Relaxed structures from a DFT study of the etch step (*Si)3SiF + H2O(g) → (*Si)2SiF(OH) + *SiH (H2O breaking the Si-Si back bond) on Si(111), with one H on each top Si atom

They can include metastable forms and reference structures, such as a clean host or a free molecule. Learned potentials proposed many of the starting structures, and made any amorphous part.

A slab (FH19OSi54), relaxed in r2SCAN+rVV10 with the first 27 atoms held:
75
Lattice="11.531 0 0 -5.7655 9.9861 0 0 0 25" pbc="T T F"
H 1.922 1.11 6
H 5.765 1.11 6
H 9.609 1.11 6
H 0 4.438 6
H 3.844 4.438 6
H 7.687 4.438 6
H -1.922 7.767 6
H 1.922 7.767 6
H 5.766 7.767 6
Si 1.922 1.11 7.496
Si 5.765 1.11 7.496
Si 9.609 1.11 7.496
Si 0 4.438 7.496
Si 3.844 4.438 7.496
Si 7.687 4.438 7.496
Si -1.922 7.767 7.496
Si 1.922 7.767 7.496
Si 5.766 7.767 7.496
Si 0 0 8.28
Si 3.844 0 8.28
Si 7.687 0 8.28
Si -1.922 3.329 8.28
Si 1.922 3.329 8.28
Si 5.766 3.329 8.28
Si -3.844 6.657 8.28
Si 0 6.657 8.28
Si 3.844 6.657 8.28
Si 3.843 -0.001 10.627
Si 7.688 0.001 10.63
Si 11.529 0 10.63
Si -1.921 3.33 10.63
Si 1.92 3.329 10.629
Si 5.768 3.33 10.628
Si -3.841 6.659 10.629
Si -0.001 6.66 10.629
Si 3.844 6.662 10.629
Si 0 2.22 11.417
Si 3.843 2.221 11.408
Si 7.689 2.219 11.418
Si -1.92 5.548 11.421
Si 1.925 5.549 11.413
Si 5.765 5.548 11.41
Si -3.845 8.878 11.419
Si 0.001 8.879 11.416
Si 3.845 8.879 11.424
Si 0 2.22 13.77
Si 3.844 2.206 13.762
Si 7.689 2.22 13.769
Si -1.921 5.55 13.774
Si 1.914 5.561 13.767
Si 5.777 5.559 13.764
Si -3.845 8.876 13.77
Si 0.003 8.877 13.767
Si 3.844 8.876 13.779
Si 1.919 1.108 14.534
Si 5.77 1.107 14.532
Si 9.611 1.11 14.536
Si 0.001 4.437 14.535
Si 3.845 4.437 14.481
Si 7.689 4.438 14.534
Si -1.92 7.771 14.533
Si 1.92 7.775 14.547
Si 5.768 7.773 14.546
H 1.926 1.111 16.029
H 5.767 1.107 16.027
H 9.609 1.117 16.031
H 0.004 4.44 16.03
H 7.686 4.44 16.029
H -1.919 7.772 16.028
H 1.909 7.768 16.038
H 5.777 7.768 16.038
F 3.85 4.424 16.115
H 3.77 5.914 17.373
O 3.713 6.751 17.846
H 3.935 6.526 18.753

A slab (FH19OSi54), relaxed in r2SCAN+rVV10 with the first 27 atoms held:
75
Lattice="11.531 0 0 -5.7655 9.9861 0 0 0 25" pbc="T T F"
H 1.922 1.11 6
H 5.765 1.11 6
H 9.609 1.11 6
H 0 4.438 6
H 3.844 4.438 6
H 7.687 4.438 6
H -1.922 7.767 6
H 1.922 7.767 6
H 5.766 7.767 6
Si 1.922 1.11 7.496
Si 5.765 1.11 7.496
Si 9.609 1.11 7.496
Si 0 4.438 7.496
Si 3.844 4.438 7.496
Si 7.687 4.438 7.496
Si -1.922 7.767 7.496
Si 1.922 7.767 7.496
Si 5.766 7.767 7.496
Si 0 0 8.28
Si 3.844 0 8.28
Si 7.687 0 8.28
Si -1.922 3.329 8.28
Si 1.922 3.329 8.28
Si 5.766 3.329 8.28
Si -3.844 6.657 8.28
Si 0 6.657 8.28
Si 3.844 6.657 8.28
Si -1.922 3.329 10.629
Si 1.92 3.328 10.629
Si 5.768 3.328 10.629
Si -3.842 6.658 10.63
Si -0.001 6.658 10.63
Si 3.844 6.66 10.63
Si -1.922 9.984 10.627
Si 1.923 9.985 10.63
Si 5.765 9.985 10.63
Si 0 2.218 11.417
Si 3.844 2.219 11.407
Si 7.689 2.218 11.417
Si -1.921 5.547 11.419
Si 1.924 5.547 11.413
Si 5.765 5.547 11.413
Si -3.843 8.877 11.416
Si 0.001 8.877 11.416
Si 3.844 8.877 11.424
Si -0.001 2.218 13.768
Si 3.845 2.205 13.759
Si 7.69 2.217 13.768
Si -1.921 5.548 13.771
Si 1.913 5.557 13.767
Si 5.776 5.557 13.767
Si -3.844 8.874 13.766
Si 0.002 8.874 13.766
Si 3.844 8.873 13.777
Si 1.92 1.106 14.529
Si 5.77 1.106 14.53
Si 9.611 1.107 14.535
Si -0.001 4.435 14.533
Si 3.845 4.434 14.483
Si 7.691 4.435 14.532
Si -1.921 7.768 14.53
Si 1.921 7.772 14.545
Si 5.769 7.773 14.544
H 1.926 1.105 16.024
H 5.764 1.107 16.025
H 9.611 1.114 16.03
H 0.001 4.437 16.028
H 7.69 4.437 16.028
H -1.92 7.769 16.026
H 1.908 7.769 16.036
H 5.781 7.769 16.036
F 3.846 4.416 16.118
H 3.817 5.916 17.369
O 3.789 6.773 17.81
H 3.954 6.569 18.734

A slab (FH19OSi54), relaxed in r2SCAN+rVV10 with the first 27 atoms held:
75
Lattice="11.531 0 0 -5.7655 9.9861 0 0 0 25" pbc="T T F"
H 1.922 1.11 6
H 5.765 1.11 6
H 9.609 1.11 6
H 0 4.438 6
H 3.844 4.438 6
H 7.687 4.438 6
H -1.922 7.767 6
H 1.922 7.767 6
H 5.766 7.767 6
Si 1.922 1.11 7.496
Si 5.765 1.11 7.496
Si 9.609 1.11 7.496
Si 0 4.438 7.496
Si 3.844 4.438 7.496
Si 7.687 4.438 7.496
Si -1.922 7.767 7.496
Si 1.922 7.767 7.496
Si 5.766 7.767 7.496
Si 0 0 8.28
Si 3.844 0 8.28
Si 7.687 0 8.28
Si -1.922 3.329 8.28
Si 1.922 3.329 8.28
Si 5.766 3.329 8.28
Si -3.844 6.657 8.28
Si 0 6.657 8.28
Si 3.844 6.657 8.28
Si 3.848 0.03 10.644
Si 1.915 3.324 10.644
Si 5.764 3.334 10.631
Si 9.603 3.319 10.629
Si 0.027 6.645 10.644
Si -3.793 6.687 10.587
Si 3.846 6.652 10.631
Si 1.912 9.98 10.63
Si 5.754 9.985 10.629
Si 5.827 5.583 11.309
Si -0.01 2.212 11.431
Si 7.677 2.212 11.417
Si -1.913 5.541 11.394
Si -3.843 8.887 11.394
Si -0.01 8.87 11.422
Si 3.833 8.869 11.417
Si 3.838 2.252 11.479
Si 1.947 5.525 11.478
Si 5.841 5.587 13.622
H 4.545 4.834 13.733
Si -1.992 5.527 13.732
Si -3.897 8.821 13.733
Si -0.034 2.198 13.786
Si 7.646 2.188 13.769
Si -0.039 8.852 13.774
Si 3.797 8.853 13.769
Si 3.783 2.165 13.857
Si 1.849 5.52 13.855
Si 1.857 1.014 14.539
Si 9.572 1.085 14.533
Si -0.11 4.427 14.538
Si 7.637 4.407 14.512
Si -1.972 7.736 14.514
Si 5.714 7.732 14.513
Si 5.735 1.074 14.561
Si 1.878 7.754 14.56
Si 3.323 4.135 15.084
H 1.836 0.934 16.028
H 9.569 1.085 16.029
H -0.191 4.449 16.027
H 7.625 4.468 16.003
H -1.983 7.729 16.009
H 5.761 7.691 16.004
H 5.784 1.056 16.056
O 4.489 4.808 16.054
H 1.887 7.803 16.055
F 2.334 3.566 16.252
H 4.301 4.699 16.991

A slab (FH19OSi54), relaxed in r2SCAN+rVV10 with the first 27 atoms held:
75
Lattice="11.531 0 0 -5.7655 9.9861 0 0 0 25" pbc="T T F"
H 1.922 1.11 6
H 5.765 1.11 6
H 9.609 1.11 6
H 0 4.438 6
H 3.844 4.438 6
H 7.687 4.438 6
H -1.922 7.767 6
H 1.922 7.767 6
H 5.766 7.767 6
Si 1.922 1.11 7.496
Si 5.765 1.11 7.496
Si 9.609 1.11 7.496
Si 0 4.438 7.496
Si 3.844 4.438 7.496
Si 7.687 4.438 7.496
Si -1.922 7.767 7.496
Si 1.922 7.767 7.496
Si 5.766 7.767 7.496
Si 0 0 8.28
Si 3.844 0 8.28
Si 7.687 0 8.28
Si -1.922 3.329 8.28
Si 1.922 3.329 8.28
Si 5.766 3.329 8.28
Si -3.844 6.657 8.28
Si 0 6.657 8.28
Si 3.844 6.657 8.28
Si 3.849 0.033 10.647
Si 11.52 0 10.629
Si 1.916 3.325 10.647
Si 5.76 3.324 10.63
Si 9.604 3.318 10.629
Si 0.03 6.645 10.647
Si -3.792 6.688 10.584
Si 3.836 6.655 10.63
Si 1.911 9.98 10.63
Si 5.819 5.579 11.277
Si -0.009 2.213 11.434
Si 7.678 2.212 11.418
Si -1.913 5.542 11.391
Si -3.843 8.888 11.391
Si -0.009 8.87 11.424
Si 3.833 8.872 11.418
Si 3.835 2.254 11.495
Si 1.947 5.521 11.494
Si 5.855 5.599 13.578
Si -1.981 5.536 13.728
Si -3.884 8.829 13.728
Si -0.031 2.201 13.789
Si 7.645 2.184 13.77
H 4.572 4.858 13.8
Si -0.032 8.856 13.775
Si 3.794 8.855 13.77
Si 3.787 2.176 13.879
Si 1.861 5.517 13.877
Si 1.859 1.015 14.543
Si 9.575 1.088 14.536
Si -0.11 4.431 14.542
Si 7.646 4.413 14.487
Si -1.965 7.741 14.515
Si 5.723 7.74 14.491
Si 5.736 1.075 14.57
Si 1.88 7.754 14.57
Si 3.272 4.105 15.167
H 1.828 0.907 16.03
H 9.57 1.086 16.031
H -0.22 4.458 16.028
H 7.59 4.492 15.981
H 5.122 5.137 16.043
H -1.982 7.731 16.01
H 5.765 7.654 15.983
H 5.798 1.052 16.063
H 1.89 7.817 16.063
F 2.205 3.496 16.221
O 4.306 4.702 16.293

A slab (FH19OSi54), relaxed in r2SCAN+rVV10 with the first 27 atoms held:
75
Lattice="11.531 0 0 -5.7655 9.9861 0 0 0 25" pbc="T T F"
H 1.922 1.11 6
H 5.766 1.11 6
H 9.609 1.11 6
H 0 4.438 6
H 3.844 4.438 6
H 7.687 4.438 6
H -1.922 7.767 6
H 1.922 7.767 6
H 5.766 7.767 6
Si 1.922 1.11 7.496
Si 5.766 1.11 7.496
Si 9.609 1.11 7.496
Si 0 4.438 7.496
Si 3.844 4.438 7.496
Si 7.687 4.438 7.496
Si -1.922 7.767 7.496
Si 1.922 7.767 7.496
Si 5.766 7.767 7.496
Si 0 0 8.28
Si 3.844 0 8.28
Si 7.687 0 8.28
Si -1.922 3.329 8.28
Si 1.922 3.329 8.28
Si 5.766 3.329 8.28
Si -3.844 6.658 8.28
Si 0 6.658 8.28
Si 3.844 6.658 8.28
Si 3.84 0.029 10.644
Si -1.915 3.319 10.628
Si 1.925 3.333 10.631
Si 5.773 3.324 10.643
Si 7.661 6.646 10.644
Si -0.049 6.686 10.586
Si 3.842 6.653 10.631
Si -5.755 9.98 10.63
Si 1.933 9.985 10.628
Si 1.863 5.582 11.31
Si 0.012 2.213 11.417
Si 7.699 2.213 11.431
Si -1.929 5.542 11.393
Si -3.833 8.871 11.422
Si 0.001 8.886 11.394
Si 3.856 8.87 11.417
Si 3.852 2.251 11.478
Si 5.743 5.525 11.478
Si 1.847 5.591 13.623
H 3.146 4.842 13.738
Si -1.85 5.528 13.732
Si 0.053 8.824 13.732
Si 0.043 2.189 13.768
Si 7.722 2.199 13.785
Si -3.803 8.853 13.774
Si 3.891 8.854 13.769
Si 3.905 2.167 13.855
Si 5.842 5.521 13.854
Si 5.831 1.017 14.538
Si 9.649 1.087 14.533
Si 0.053 4.409 14.512
Si 7.801 4.427 14.538
Si -1.87 7.737 14.513
Si 1.974 7.736 14.512
Si 1.955 1.076 14.56
Si 5.811 7.755 14.56
Si 4.367 4.136 15.08
H 5.853 0.936 16.027
H 9.652 1.085 16.029
H 7.882 4.449 16.027
H 0.065 4.47 16.003
H -1.859 7.731 16.008
H 1.927 7.695 16.003
H 1.907 1.059 16.055
O 3.203 4.808 16.054
H 5.802 7.805 16.055
F 5.357 3.565 16.247
H 3.393 4.699 16.991
